Relaxed structures from a DFT study of these cases:
- interstitial Cl in RuAl (Pm-3m)
- a neutral Al vacancy in RuAl (Pm-3m); reconstructed, with one Ru atom moved from its own site to a site of Al
- Cl trapped at a vacancy of Al in RuAl (Pm-3m)
- a neutral Ru vacancy in RuAl (Pm-3m)
- Cl trapped at a vacancy of Ru in RuAl (Pm-3m)
- Cl migration by the interstitial mechanism in RuAl (Pm-3m)

They can include metastable forms, forms that only their symmetry keeps from distorting, and reference structures, such as a clean host or a free molecule. Many lattices were held, and may come from another functional. Learned potentials proposed many of the starting structures, and made any amorphous part.

A supercell (54 Al, 1 Cl and 54 Ru atoms), relaxed in r2SCAN:
109
Lattice="8.9562 0 8.9562 0 8.9562 8.9562 -8.9562 0 8.9562" pbc="T T T"
Al -1.506 1.492 4.503
Al 1.493 1.492 4.625
Ru -2.977 2.991 5.966
Ru -0.013 2.999 6.002
Ru 3 2.999 6.002
Ru -0.005 5.962 5.966
Al -4.46 1.492 7.397
Al -1.504 1.492 7.476
Al 1.493 1.492 7.478
Al 4.491 1.492 7.476
Al -1.497 4.483 7.486
Al 1.493 4.49 7.476
Ru -3.012 0.004 8.957
Ru 5.998 0.005 8.957
Cl -7.462 1.492 8.959
Ru -3.011 2.98 8.957
Ru -0.004 2.99 8.957
Ru 2.99 2.989 8.957
Ru -5.883 3.071 8.957
Ru -2.985 5.971 8.957
Ru 0.006 5.997 8.957
Ru -0.085 8.87 8.957
Al -1.504 1.492 10.438
Al 1.493 1.492 10.437
Al 4.491 1.492 10.438
Al -1.497 4.483 10.429
Al 1.493 4.49 10.438
Al 4.484 4.483 10.428
Al -4.461 1.492 10.517
Al 7.447 1.492 10.517
Al -4.45 4.505 10.48
Al -1.519 7.436 10.48
Al 1.493 7.446 10.517
Al -7.464 1.492 11.07
Ru -2.977 2.991 11.948
Ru -0.013 2.999 11.912
Ru 2.999 2.999 11.912
Ru 5.963 2.991 11.947
Ru -5.964 5.978 11.947
Ru -2.985 5.971 11.936
Ru -0.006 5.963 11.947
Ru 2.992 5.962 11.948
Ru -2.993 8.95 11.948
Ru -5.923 3.032 12.013
Ru 8.909 3.033 12.013
Ru -0.047 8.909 12.014
Ru 3.033 8.908 12.013
Al 1.493 1.492 13.29
Al -1.506 1.492 13.411
Al 4.492 1.492 13.411
Al -1.517 4.503 13.412
Al 1.493 4.491 13.412
Al 4.503 4.502 13.412
Al -4.453 7.439 13.412
Al -4.464 1.492 13.459
Al -7.463 4.491 13.459
Al -4.453 4.502 13.458
Al 7.439 4.503 13.458
Al -1.517 7.439 13.459
Al 1.493 7.45 13.459
Al 4.503 7.439 13.459
Ru -2.993 2.991 14.922
Ru -0.047 3.033 14.857
Ru 3.033 3.032 14.857
Ru -5.964 5.962 14.922
Ru -2.985 5.97 14.934
Ru -0.006 5.979 14.922
Ru 2.992 5.979 14.923
Ru 5.971 5.971 14.934
Ru -5.923 8.909 14.857
Ru -2.977 8.95 14.923
Ru 5.963 8.95 14.923
Ru -0.013 8.942 14.959
Ru 2.999 8.942 14.959
Al 1.492 1.493 15.803
Al -1.509 1.492 16.353
Al -4.473 4.483 16.442
Al -1.519 4.505 16.39
Al 1.493 4.495 16.353
Al 4.506 4.505 16.389
Al -7.463 7.446 16.353
Al -4.45 7.436 16.389
Al 7.437 7.436 16.39
Al -1.497 7.458 16.442
Al 1.493 7.451 16.433
Al 4.484 7.458 16.442
Ru -2.958 2.981 17.913
Ru -0.085 3.071 17.913
Ru 0.005 5.944 17.913
Ru 2.981 5.944 17.913
Ru -5.975 5.997 17.913
Ru -2.985 5.971 17.913
Ru -5.884 8.869 17.913
Ru -0.004 8.951 17.914
Ru 2.99 8.952 17.913
Al -1.519 4.505 19.436
Al -4.45 7.436 19.437
Al -1.497 7.458 19.385
Al 1.493 7.451 19.394
Al 4.483 7.458 19.385
Al 1.493 4.495 19.473
Ru -2.985 5.97 20.893
Ru -0.006 5.979 20.904
Ru -2.977 8.95 20.904
Ru -0.013 8.942 20.868
Ru 2.999 8.942 20.868
Al -1.517 7.439 22.368
Al 1.493 7.45 22.367
Ru -0.047 8.908 23.813

A supercell (53 Al, 1 Cl and 54 Ru atoms), relaxed in r2SCAN:
108
Lattice="8.9562 0 8.9562 0 8.9562 8.9562 -8.9562 0 8.9562" pbc="T T T"
Ru 2.981 0.004 2.99
Ru 0.089 0.092 3.078
Al -1.611 1.492 4.479
Cl 1.505 1.47 4.459
Ru 2.893 0.092 5.883
Ru 0.099 2.886 5.873
Ru -5.97 -0.001 5.973
Ru -2.981 2.993 5.978
Ru -0.007 5.966 5.978
Al -1.476 4.462 7.447
Al -4.481 1.497 7.463
Al -1.489 1.5 7.458
Al 4.474 1.487 7.459
Al 1.486 4.474 7.458
Al 1.494 1.493 7.58
Ru -2.986 0.007 8.958
Ru 5.971 -0.001 8.957
Ru -5.964 2.993 8.963
Ru -2.985 2.986 8.957
Ru -0.006 2.992 8.952
Ru 2.997 2.997 8.962
Ru 5.971 2.979 8.958
Ru -2.985 5.969 8.956
Ru -0.001 5.97 8.957
Ru 2.978 5.972 8.958
Ru -0.008 8.949 8.963
Al -7.466 1.495 10.331
Al -1.496 4.481 10.446
Al 4.481 4.483 10.447
Al -4.484 1.499 10.457
Al -1.491 1.497 10.452
Al 1.493 1.492 10.454
Al 4.476 1.488 10.451
Al 7.467 1.487 10.455
Al -4.491 4.465 10.464
Al 1.488 4.476 10.452
Al -1.48 7.475 10.463
Al 1.486 7.469 10.457
Ru -2.991 2.993 11.935
Ru -0.002 2.987 11.941
Ru 2.987 2.986 11.941
Ru 5.965 2.997 11.931
Ru -5.963 5.965 11.935
Ru -2.986 5.971 11.943
Ru -0.008 5.976 11.935
Ru 2.996 5.966 11.932
Ru 5.97 5.971 11.95
Ru -2.98 8.948 11.935
Ru -6.064 2.895 12.036
Al -4.359 1.495 13.438
Al -1.489 1.492 13.435
Al 1.493 1.492 13.435
Al 4.474 1.492 13.435
Al -4.483 4.473 13.429
Al -1.491 4.476 13.431
Al 1.493 4.474 13.435
Al 4.476 4.477 13.439
Al 7.469 4.472 13.442
Al -7.463 4.595 13.435
Al 1.491 7.342 13.438
Al -4.48 7.466 13.431
Al -1.488 7.468 13.43
Al 4.472 7.47 13.441
Ru -5.965 2.993 14.936
Ru -2.978 2.997 14.94
Ru -0.001 2.986 14.929
Ru 2.988 2.988 14.93
Ru -5.96 5.977 14.939
Ru -2.986 5.971 14.921
Ru -0.012 5.964 14.94
Ru 2.993 5.976 14.935
Ru 5.972 5.97 14.927
Ru -2.992 8.945 14.939
Ru 5.966 8.948 14.935
Ru -0.007 8.952 14.935
Al -1.491 1.488 16.419
Al 1.493 1.492 16.417
Al -4.476 4.481 16.421
Al -1.497 4.483 16.425
Al 1.497 4.476 16.419
Al 4.482 4.481 16.424
Al -7.468 7.466 16.419
Al -4.475 7.46 16.425
Al -1.495 7.462 16.421
Al 1.499 7.467 16.415
Al 4.466 7.476 16.406
Al 7.46 7.46 16.424
Ru -0.012 2.997 17.908
Ru -2.986 5.972 17.915
Ru 0.006 5.971 17.914
Ru 2.986 5.971 17.913
Ru -5.96 8.946 17.91
Ru -0.012 8.945 17.918
Ru 2.993 8.949 17.907
Al -1.495 4.48 19.407
Al 1.499 4.474 19.412
Al -4.479 7.464 19.408
Al -1.497 7.461 19.403
Al 1.497 7.466 19.407
Al 4.482 7.46 19.401
Ru -0.005 2.991 20.893
Ru -0.011 5.976 20.887
Ru -2.981 8.946 20.888
Ru 0 8.955 20.898
Ru 2.988 8.953 20.896
Al -1.491 7.466 22.395
Al 1.493 7.468 22.391
Ru -0.003 8.953 23.887

A supercell (54 Al, 1 Cl and 53 Ru atoms), relaxed in r2SCAN:
108
Lattice="8.9562 0 8.9562 0 8.9562 8.9562 -8.9562 0 8.9562" pbc="T T T"
Al -1.488 1.51 4.472
Al 1.496 1.497 4.465
Ru 0.003 0.003 5.943
Ru -2.975 0.009 5.971
Ru 2.988 0.01 5.971
Ru -2.974 2.985 5.975
Ru 0.009 2.989 5.972
Ru 2.977 2.978 5.984
Al -4.473 1.505 7.461
Al -1.474 1.492 7.469
Al 1.485 1.485 7.478
Al 4.496 1.495 7.47
Al -1.488 4.49 7.456
Al 1.494 4.497 7.47
Ru 2.987 2.989 8.95
Ru -2.989 0.003 8.955
Ru 0.001 0.001 8.959
Ru 3.02 0.001 8.956
Ru -2.97 2.987 8.951
Ru 0.001 3.022 8.956
Ru -0.016 6.036 8.966
Cl -0.282 8.641 9.126
Al -4.47 1.511 10.447
Al -1.48 1.495 10.439
Al 1.491 1.491 10.43
Al 4.491 1.503 10.439
Al -4.486 4.471 10.426
Al 1.502 4.492 10.439
Al 4.484 4.483 10.424
Al -7.383 1.574 10.508
Al 7.368 1.622 10.546
Al -1.496 4.485 10.454
Al 1.625 7.366 10.55
Al -1.648 7.31 10.611
Ru -5.966 0.01 11.927
Ru -2.976 0.009 11.935
Ru 2.988 0.01 11.934
Ru 5.977 0.012 11.944
Ru -2.979 2.989 11.937
Ru 0.009 2.989 11.933
Ru 2.983 2.984 11.928
Ru 0.011 5.977 11.946
Ru -0.01 8.946 11.904
Ru 0.004 0.004 11.954
Ru -5.949 3.008 11.96
Ru 5.939 3.024 11.974
Ru -3.04 5.917 11.998
Ru 3.024 5.938 11.975
Al -4.477 1.493 13.432
Al -1.494 1.514 13.428
Al 1.504 1.505 13.433
Al 4.474 1.494 13.44
Al -7.465 4.48 13.431
Al -4.495 4.46 13.448
Al -1.473 4.473 13.441
Al 1.492 4.473 13.441
Al 4.465 4.464 13.442
Al 7.483 4.48 13.431
Al -4.483 7.484 13.441
Al -1.501 7.456 13.437
Al 1.509 7.467 13.428
Al 4.48 7.484 13.431
Ru -2.967 0.011 14.92
Ru 2.98 0.009 14.934
Ru -3.007 3.013 14.902
Ru 0.009 2.981 14.934
Ru 3.001 3.001 14.914
Ru -5.942 5.947 14.901
Ru 5.931 5.932 14.882
Ru -2.98 5.976 14.925
Ru 0.008 5.981 14.929
Ru 2.984 5.981 14.93
Al -1.563 1.591 16.334
Al 7.346 7.347 16.276
Al -7.362 7.39 16.331
Al 1.552 1.553 16.369
Al -4.472 4.483 16.433
Al -1.494 4.488 16.41
Al 1.503 4.483 16.418
Al 4.471 4.472 16.431
Al -4.468 7.461 16.407
Al -1.482 7.476 16.419
Al 1.492 7.482 16.424
Al 4.488 7.468 16.41
Ru -2.968 2.992 17.907
Ru -0.001 2.986 17.913
Ru 2.979 2.979 17.908
Ru -5.963 5.99 17.907
Ru -2.971 5.986 17.907
Ru 0.003 5.971 17.911
Ru 2.986 5.986 17.908
Ru 5.969 5.972 17.906
Ru 6.031 8.94 17.921
Ru -5.966 8.955 17.913
Al -1.5 4.492 19.41
Al 1.509 4.486 19.402
Al -4.464 7.456 19.413
Al -1.486 7.472 19.402
Al 1.495 7.477 19.396
Al 4.483 7.46 19.411
Ru 0.009 2.991 20.884
Ru -2.984 5.972 20.898
Ru 0.008 5.98 20.89
Ru 2.988 5.977 20.893
Al -1.503 7.453 22.377
Al 1.514 7.462 22.384
Ru 0.01 5.99 23.875
Ru -0.002 8.953 23.88
